Relaxed crystal structures

Li4FeNb3O12 (R3), relaxed in r2SCAN:
{"group": "R3", "cell": {"a": 5.063, "c": 27.269}, "sites": [["Li", "3a", 0, 0, 0], ["Li", "3a", 0, 0, 0.2454], ["Li", "3a", 0, 0, 0.492], ["Li", "3a", 0, 0, 0.7473], ["Fe", "3a", 0, 0, 0.1034], ["Nb", "3a", 0, 0, 0.3579], ["Nb", "3a", 0, 0, 0.6057], ["Nb", "3a", 0, 0, 0.8533], ["O", "9b", 0.9513, 0.2753, 0.1352], ["O", "9b", 0.9588, 0.3031, 0.6384], ["O", "9b", 0.9452, 0.6489, 0.3904], ["O", "9b", 0.9577, 0.6555, 0.8861]]}

Ca2CuNbO6 (P21/c), relaxed in r2SCAN:
{"group": "P2_1/n", "cell": {"a": 5.393, "b": 5.51, "c": 7.674, "beta": 89.68}, "sites": [["Ca", "4e", 0.989, 0.0483, 0.2481], ["Cu", "2c", 0, 0.5, 0], ["Nb", "2b", 0.5, 0, 0], ["O", "4e", 0.0845, 0.4766, 0.2499], ["O", "4e", 0.7046, 0.2919, 0.0452], ["O", "4e", 0.7054, 0.2942, 0.4574]]}

Li11Nb4O16 (Cm), relaxed in r2SCAN:
{"group": "Cm", "cell": {"a": 8.557, "b": 11.782, "c": 7.332, "beta": 125.49}, "sites": [["Li", "2a", 0, 0, 0], ["Li", "4b", 0.042, 0.2399, 0.0413], ["Li", "4b", 0.182, 0.3833, 0.7492], ["Li", "4b", 0.2651, 0.2638, 0.4866], ["Li", "4b", 0.4055, 0.3595, 0.2478], ["Li", "4b", 0.4295, 0.1316, 0.2809], ["Nb", "2a", 0.2779, 0, 0.4719], ["Nb", "2a", 0.5792, 0, 0.062], ["Nb", "4b", 0.1388, 0.1388, 0.7662], ["O", "2a", 0.0691, 0, 0.5464], ["O", "2a", 0.2921, 0, 0.9956], ["O", "2a", 0.5121, 0, 0.5109], ["O", "2a", 0.7728, 0, 0.0145], ["O", "4b", 0.0471, 0.2427, 0.5287], ["O", "4b", 0.152, 0.3734, 0.2422], ["O", "4b", 0.1609, 0.1222, 0.2766], ["O", "4b", 0.2881, 0.2403, 0.0041], ["O", "4b", 0.4013, 0.1056, 0.7667], ["O", "4b", 0.43, 0.3693, 0.779]]}

Li23Nb8O32 (Cm), relaxed in r2SCAN:
{"group": "Cm", "cell": {"a": 11.86, "b": 11.878, "c": 8.46, "beta": 90.2}, "sites": [["Nb", "2a", 0.148, 0, 0.142], ["Nb", "2a", 0.8633, 0, 0.1426], ["Nb", "4b", 0.0021, 0.1411, 0.8633], ["Nb", "2a", 0.6409, 0, 0.6432], ["Nb", "2a", 0.3579, 0, 0.647], ["Nb", "4b", 0.5053, 0.1433, 0.3559], ["O", "2a", 0.8882, 0, 0.8875], ["O", "2a", 0.1171, 0, 0.8913], ["O", "4b", 1.0018, 0.1128, 0.1135], ["O", "2a", 0.1262, 0, 0.3635], ["O", "2a", 0.879, 0, 0.3646], ["O", "4b", 0.0012, 0.1229, 0.6417], ["O", "4b", 0.241, 0.1254, 0.1285], ["O", "4b", 0.76, 0.1194, 0.1238], ["O", "4b", 0.1228, 0.2425, 0.8775], ["O", "4b", 0.8826, 0.2442, 0.8799], ["O", "2a", 0.3922, 0, 0.392], ["O", "2a", 0.614, 0, 0.388], ["O", "4b", 0.4977, 0.1118, 0.6101], ["O", "2a", 0.6213, 0, 0.8628], ["O", "2a", 0.3766, 0, 0.8622], ["O", "4b", 0.5101, 0.1296, 0.1393], ["O", "4b", 0.7429, 0.1196, 0.6254], ["O", "4b", 0.2573, 0.12, 0.6225], ["O", "4b", 0.6237, 0.2441, 0.3843], ["O", "4b", 0.383, 0.2427, 0.3768], ["Li", "2a", 0.6235, 0, 0.1082], ["Li", "4b", -0.0054, 0.3833, 0.9109], ["Li", "4b", 0.2426, 0.1394, 0.3797], ["Li", "4b", 0.7618, 0.1357, 0.3809], ["Li", "4b", 0.8675, 0.2443, 0.6224], ["Li", "4b", 0.1392, 0.2399, 0.6253], ["Li", "2a", 0.881, 0, 0.6118], ["Li", "2a", 0.1215, 0, 0.6068], ["Li", "4b", 0.503, 0.3808, 0.397], ["Li", "4b", 0.7446, 0.1372, 0.8814], ["Li", "4b", 0.2604, 0.1343, 0.8891], ["Li", "4b", 0.3648, 0.2406, 0.1235], ["Li", "4b", 0.64, 0.2422, 0.1197]]}

CuSc4Nb5O20 (P2/c), relaxed in r2SCAN:
{"group": "P2/c", "cell": {"a": 11.253, "b": 5.66, "c": 10.769, "beta": 92.29}, "sites": [["Cu", "2e", 0, 0.6618, 0.25], ["Sc", "4g", 0.1995, 0.6747, 0.6514], ["Sc", "4g", 0.4013, 0.6855, 0.0487], ["Nb", "2f", 0.5, 0.179, 0.25], ["Nb", "4g", 0.0957, 0.1857, 0.4507], ["Nb", "4g", 0.2932, 0.1846, 0.8484], ["O", "4g", 0.8772, 0.8921, 0.1789], ["O", "4g", 0.072, 0.8893, 0.5713], ["O", "4g", 0.266, 0.8924, 0.9693], ["O", "4g", 0.4655, 0.8934, 0.3755], ["O", "4g", 0.6704, 0.8961, 0.7784], ["O", "4g", 0.893, 0.3961, 0.1861], ["O", "4g", 0.0852, 0.3764, 0.5931], ["O", "4g", 0.2863, 0.3891, 0.9856], ["O", "4g", 0.4906, 0.3855, 0.3867], ["O", "4g", 0.6902, 0.3843, 0.789]]}

CuIn4Nb5O20 (P2/c), relaxed in r2SCAN:
{"group": "P2/c", "cell": {"a": 11.369, "b": 5.756, "c": 10.826, "beta": 92.55}, "sites": [["Cu", "2e", 0, 0.6644, 0.25], ["In", "4g", 0.1984, 0.6724, 0.6522], ["In", "4g", 0.4012, 0.6835, 0.0488], ["Nb", "2f", 0.5, 0.1716, 0.25], ["Nb", "4g", 0.095, 0.1833, 0.451], ["Nb", "4g", 0.292, 0.1783, 0.8483], ["O", "4g", 0.8775, 0.8921, 0.1778], ["O", "4g", 0.0707, 0.8942, 0.5714], ["O", "4g", 0.2638, 0.8939, 0.9686], ["O", "4g", 0.464, 0.8966, 0.3744], ["O", "4g", 0.6702, 0.8995, 0.7767], ["O", "4g", 0.8968, 0.396, 0.1833], ["O", "4g", 0.0838, 0.3712, 0.5928], ["O", "4g", 0.2869, 0.3854, 0.9825], ["O", "4g", 0.492, 0.3804, 0.3837], ["O", "4g", 0.6917, 0.3797, 0.7867]]}

NiIn4Nb5O20 (P2/c), relaxed in r2SCAN:
{"group": "P2/c", "cell": {"a": 11.353, "b": 5.765, "c": 10.851, "beta": 92.81}, "sites": [["Ni", "2e", 0, 0.6731, 0.25], ["In", "4g", 0.1982, 0.6706, 0.6517], ["In", "4g", 0.4004, 0.6839, 0.048], ["Nb", "2f", 0.5, 0.1731, 0.25], ["Nb", "4g", 0.0947, 0.1852, 0.4511], ["Nb", "4g", 0.2934, 0.1781, 0.8483], ["O", "4g", 0.8799, 0.883, 0.1791], ["O", "4g", 0.0716, 0.8942, 0.5704], ["O", "4g", 0.2642, 0.8966, 0.9671], ["O", "4g", 0.4646, 0.8962, 0.3741], ["O", "4g", 0.6703, 0.8991, 0.7769], ["O", "4g", 0.897, 0.3899, 0.1847], ["O", "4g", 0.0854, 0.3733, 0.5898], ["O", "4g", 0.2871, 0.3857, 0.9812], ["O", "4g", 0.4922, 0.3799, 0.3839], ["O", "4g", 0.6911, 0.3786, 0.7872]]}

NiIn5Nb6O24 (P-1), relaxed in r2SCAN:
{"group": "P-1", "cell": {"a": 15.397, "b": 5.778, "c": 10.849, "alpha": 90.2, "beta": 117.56, "gamma": 90.06}, "sites": [["Ni", "2i", 0.0045, 0.6724, 0.2532], ["In", "2i", 0.1636, 0.6697, 0.7515], ["In", "2i", 0.8354, 0.6705, 0.7504], ["In", "2i", 0.3319, 0.6832, 0.2457], ["In", "2i", 0.6668, 0.6823, 0.2516], ["In", "2i", 0.5021, 0.682, 0.7543], ["Nb", "2i", 0.0793, 0.1857, 0.5004], ["Nb", "2i", 0.9211, 0.1851, 0.0025], ["Nb", "2i", 0.2406, 0.1767, 0.9917], ["Nb", "2i", 0.7504, 0.1784, 0.4995], ["Nb", "2i", 0.4152, 0.1781, 0.4963], ["Nb", "2i", 0.5859, 0.1725, 0.0014], ["O", "2i", 0.0983, 0.8806, 0.3795], ["O", "2i", 0.8979, 0.8917, 0.1166], ["O", "2i", 0.0598, 0.8909, 0.6033], ["O", "2i", 0.941, 0.8954, 0.8926], ["O", "2i", 0.2199, 0.8955, 0.1006], ["O", "2i", 0.7799, 0.8986, 0.4008], ["O", "2i", 0.3882, 0.893, 0.6068], ["O", "2i", 0.614, 0.8981, 0.896], ["O", "2i", 0.2731, 0.8975, 0.8868], ["O", "2i", 0.7256, 0.8972, 0.6108], ["O", "2i", 0.4435, 0.8976, 0.3916], ["O", "2i", 0.556, 0.8989, 0.1094], ["O", "2i", 0.0873, 0.3849, 0.369], ["O", "2i", 0.9147, 0.3938, 0.1323], ["O", "2i", 0.0703, 0.3731, 0.6335], ["O", "2i", 0.9293, 0.3731, 0.867], ["O", "2i", 0.2393, 0.3843, 0.1256], ["O", "2i", 0.7623, 0.3853, 0.3761], ["O", "2i", 0.4088, 0.3803, 0.6284], ["O", "2i", 0.5913, 0.3818, 0.8724], ["O", "2i", 0.2562, 0.3779, 0.8661], ["O", "2i", 0.7434, 0.3772, 0.6326], ["O", "2i", 0.4233, 0.3825, 0.3685], ["O", "2i", 0.5784, 0.3792, 0.1322]]}

NiSc5Nb6O24 (P2/c), relaxed in r2SCAN:
{"group": "P2/c", "cell": {"a": 15.232, "b": 5.677, "c": 10.792, "beta": 117.6}, "sites": [["Ni", "2e", 0, 0.6714, 0.25], ["Sc", "4g", 0.1648, 0.6704, 0.7491], ["Sc", "4g", 0.3329, 0.6853, 0.2467], ["Sc", "2f", 0.5, 0.6828, 0.75], ["Nb", "4g", 0.0796, 0.1861, 0.498], ["Nb", "4g", 0.246, 0.1844, 0.996], ["Nb", "4g", 0.4147, 0.1819, 0.4968], ["O", "4g", 0.1004, 0.883, 0.3811], ["O", "4g", 0.0605, 0.8894, 0.6071], ["O", "4g", 0.222, 0.8953, 0.1009], ["O", "4g", 0.3882, 0.8915, 0.6065], ["O", "4g", 0.2734, 0.8934, 0.8857], ["O", "4g", 0.4429, 0.8957, 0.3891], ["O", "4g", 0.0889, 0.3888, 0.3654], ["O", "4g", 0.0721, 0.377, 0.6332], ["O", "4g", 0.2387, 0.3899, 0.1269], ["O", "4g", 0.4079, 0.3845, 0.6301], ["O", "4g", 0.258, 0.3817, 0.8645], ["O", "4g", 0.4239, 0.3863, 0.3661]]}

CuIn4Nb5O20 (P-1), relaxed in r2SCAN:
{"group": "P-1", "cell": {"a": 11.364, "b": 5.749, "c": 10.828, "alpha": 90.08, "beta": 92.52, "gamma": 89.99}, "sites": [["Cu", "2i", 0.4016, 0.6547, 0.0491], ["In", "2i", -0.0059, 0.6827, 0.248], ["In", "2i", 0.2041, 0.6842, 0.6508], ["In", "2i", 0.5985, 0.686, 0.4506], ["In", "2i", 0.8027, 0.672, 0.8526], ["Nb", "2i", 0.1, 0.18, 0.4488], ["Nb", "2i", 0.3134, 0.182, 0.8556], ["Nb", "2i", 0.4944, 0.1831, 0.2437], ["Nb", "2i", 0.7005, 0.182, 0.6548], ["Nb", "2i", 0.892, 0.1703, 0.0471], ["O", "2i", 0.8587, 0.8919, 0.1669], ["O", "2i", 0.0681, 0.8995, 0.5764], ["O", "2i", 0.2799, 0.8896, 0.9788], ["O", "2i", 0.4662, 0.9049, 0.3734], ["O", "2i", 0.6725, 0.8904, 0.7728], ["O", "2i", 0.131, 0.8961, 0.3246], ["O", "2i", 0.3384, 0.9011, 0.731], ["O", "2i", 0.5185, 0.8823, 0.1231], ["O", "2i", 0.7325, 0.9027, 0.5252], ["O", "2i", 0.9338, 0.8972, 0.9251], ["O", "2i", 0.8886, 0.376, 0.1832], ["O", "2i", 0.0935, 0.3833, 0.5849], ["O", "2i", 0.2973, 0.3961, 0.9871], ["O", "2i", 0.4895, 0.385, 0.3803], ["O", "2i", 0.6828, 0.3755, 0.7939], ["O", "2i", 0.1103, 0.3887, 0.3164], ["O", "2i", 0.3134, 0.3826, 0.7184], ["O", "2i", 0.5098, 0.3831, 0.1048], ["O", "2i", 0.7072, 0.3833, 0.5175], ["O", "2i", 0.9098, 0.3776, 0.9147]]}
